Relaxed structures: R-3c NdAlO3(11-20) on Pm-3m SrTiO3(110)

1 cell of NdAlO3(11-20) on 2 of SrTiO3(110), with [1-10-1] along [1-10]; the film is strained by +5.0% and +3.8% in the plane and −2.4% along its normal. The learned potential PET-MAD placed the film on the substrate, for up to three pairs of terminations. DFT then relaxed up to 6 Å on each side of the interface, with the rest of the substrate held and the rest of the film rigid, and the same atoms of each slab alone.

The interface (14 Al, 14 Nd, 84 O, 14 Sr and 14 Ti atoms), relaxed in r2SCAN+rVV10:
140
Lattice="0 5.5182 0 -7.804 0 0 0 0 50.4" pbc="T T F"
O -5.85 4.438 6.711
O -1.948 4.438 6.711
O -7.802 2.602 7.617
O -3.9 2.602 7.617
Ti -5.852 3.034 7.74
Ti -1.95 3.034 7.74
Sr -7.802 0.075 7.794
Sr -3.901 0.075 7.794
O -5.852 1.203 9.03
O -1.95 1.203 9.03
O -5.854 3.964 9.29
O -1.952 3.964 9.29
Ti -5.851 0.065 10.517
Ti -1.949 0.065 10.517
O -3.902 5.502 10.525
O 0 5.502 10.525
Sr -7.803 2.793 10.564
Sr -3.901 2.793 10.564
O -5.853 1.38 11.91
O -1.951 1.38 11.91
O -5.853 4.139 11.91
O -1.951 4.139 11.91
Sr -3.902 0 13.29
Sr 0 0 13.29
Ti -5.853 2.759 13.29
O -3.902 2.759 13.29
Ti -1.951 2.759 13.29
O 0 2.759 13.29
O -5.853 1.38 14.669
O -1.951 1.38 14.669
O -5.853 4.139 14.669
O -1.951 4.139 14.669
Ti -5.853 0 16.049
O -3.902 0 16.049
Ti -1.951 0 16.049
O 0 0 16.049
Sr -3.902 2.759 16.049
Sr 0 2.759 16.049
O -5.853 1.38 17.428
O -1.951 1.38 17.428
O -5.853 4.139 17.428
O -1.951 4.139 17.428
Sr -3.902 0 18.808
Sr 0 0 18.808
Ti -5.853 2.759 18.808
O -3.902 2.759 18.808
Ti -1.951 2.759 18.808
O 0 2.759 18.808
O -5.821 1.349 20.156
O -1.977 1.408 20.215
O -5.828 4.111 20.215
O -1.979 4.17 20.156
O -7.803 0.004 21.477
Sr -3.903 2.759 21.543
Sr -0.002 2.758 21.543
Ti -5.871 0.003 21.57
O -3.901 5.515 21.648
Ti -1.941 5.514 21.571
O -5.949 1.446 22.878
O -1.845 4.072 22.877
O -1.866 1.328 23.003
O -5.945 4.19 23.001
O -3.902 2.77 24.187
Sr -3.902 0.001 24.307
Sr -0.001 0 24.311
Ti -5.839 2.735 24.331
Ti -1.967 2.784 24.332
O 0 2.75 24.545
O -5.689 1.288 25.595
O -2.097 4.236 25.592
O -2.102 1.502 25.805
O -5.724 4.021 25.803
O -0.001 0.023 26.843
Al -5.867 0.011 26.994
Nd -7.8 2.758 27.028
Nd -3.903 2.771 26.983
Al -1.938 5.511 26.993
O -3.903 5.495 27.231
O -6.016 1.542 28.162
O -1.764 3.979 28.162
O -1.789 1.241 28.416
O -6.044 4.276 28.412
O -3.902 2.779 29.364
Nd -0.002 0.006 29.543
Nd -3.9 0.003 29.633
Al -5.85 2.769 29.595
Al -1.955 2.754 29.593
O -0.001 2.743 29.818
O -5.672 1.257 30.774
O -2.116 4.269 30.773
O -2.148 1.512 30.999
O -5.673 4.012 30.999
O 0 0.007 31.992
Al -5.853 0.004 32.195
Al -1.952 0.004 32.194
Nd -3.905 2.764 32.172
Nd -0.004 2.765 32.218
O -3.903 5.516 32.395
O -5.978 1.423 33.42
O -1.817 4.101 33.419
O -1.823 1.344 33.562
O -5.986 4.182 33.562
O -3.902 2.766 34.586
Nd -3.906 0.006 34.811
Nd -0.003 0.005 34.765
Al -5.854 2.763 34.788
Al -1.952 2.763 34.789
O -0.001 2.756 34.989
O -5.719 1.342 36.013
O -2.076 4.182 36.014
O -2.084 1.423 36.156
O -5.725 4.103 36.156
O 0 0.007 37.18
Al -5.853 0.004 37.382
Al -1.952 0.004 37.382
Nd -3.905 2.764 37.359
Nd -0.004 2.765 37.405
O -3.903 5.516 37.583
O -5.966 1.546 38.544
O -1.832 3.981 38.544
O -1.848 1.245 38.855
O -5.963 4.283 38.855
O -3.903 2.767 39.933
Nd -3.906 0.008 40.028
Nd -0.003 0.008 40.035
Al -5.868 2.759 40.024
Al -1.938 2.77 40.025
O -0.002 2.758 40.163
O -5.793 1.215 41.061
O -2.008 4.314 41.062
O -2.006 1.513 41.641
O -5.807 4.016 41.639
O -0.003 0.007 42.587
Al -5.828 0.233 42.57
Al -1.977 5.297 42.569
O -3.906 0 42.702
Nd -3.906 2.769 42.742
Nd -0.003 2.768 42.718
O -5.868 1.716 43.63
O -1.939 3.814 43.63

The strained slab of R-3c NdAlO3(11-20) alone (14 Al, 14 Nd and 42 O atoms), relaxed in r2SCAN+rVV10:
70
Lattice="0 5.5182 0 -7.804 0 0 0 0 30.72" pbc="T T F"
O -1.969 1.725 6.615
O -5.84 3.801 6.613
O 0 0.008 7.531
Nd -7.803 2.76 7.504
Nd -3.901 2.768 7.519
Al -1.919 0.233 7.639
Al -5.887 5.291 7.639
O -3.899 5.511 7.665
O -5.907 1.557 8.524
O -1.884 3.965 8.528
O -1.885 1.154 9.18
O -5.926 4.367 9.178
O -3.902 2.768 9.973
Nd -3.902 0 10.144
Al -5.836 2.764 10.149
Al -1.968 2.757 10.148
Nd -0.002 0.001 10.157
O -7.803 2.755 10.248
O -5.729 1.194 11.269
O -2.066 4.328 11.27
O -2.087 1.609 11.651
O -5.724 3.912 11.651
O 0 0.005 12.564
Nd -3.904 2.762 12.743
Al -5.853 0.002 12.767
Al -1.951 0.001 12.766
Nd -0.003 2.763 12.789
O -3.902 5.513 12.967
O -5.977 1.421 13.992
O -1.816 4.099 13.991
O -1.823 1.342 14.134
O -5.985 4.18 14.134
O -3.901 2.764 15.158
Nd -0.002 0.003 15.337
Nd -3.905 0.004 15.383
Al -5.853 2.761 15.36
Al -1.951 2.761 15.36
O 0 2.754 15.561
O -5.718 1.34 16.585
O -2.075 4.18 16.586
O -2.083 1.421 16.728
O -5.724 4.101 16.727
O 0 0.005 17.752
Nd -3.904 2.762 17.931
Al -5.853 0.002 17.954
Al -1.951 0.001 17.954
Nd -0.003 2.763 17.977
O -3.902 5.513 18.155
O -5.965 1.544 19.115
O -1.831 3.979 19.116
O -1.847 1.243 19.427
O -5.963 4.281 19.427
O -3.902 2.764 20.505
Nd -3.905 0.005 20.6
Nd -0.002 0.006 20.607
Al -5.867 2.756 20.596
Al -1.937 2.768 20.596
O -0.001 2.756 20.735
O -5.792 1.212 21.633
O -2.007 4.311 21.634
O -2.005 1.511 22.213
O -5.806 4.014 22.211
Al -5.827 0.231 23.142
Al -1.976 5.295 23.141
O -0.002 0.004 23.159
Nd -3.905 2.767 23.314
Nd -0.002 2.765 23.29
O -3.905 5.516 23.274
O -5.867 1.714 24.201
O -1.938 3.811 24.202
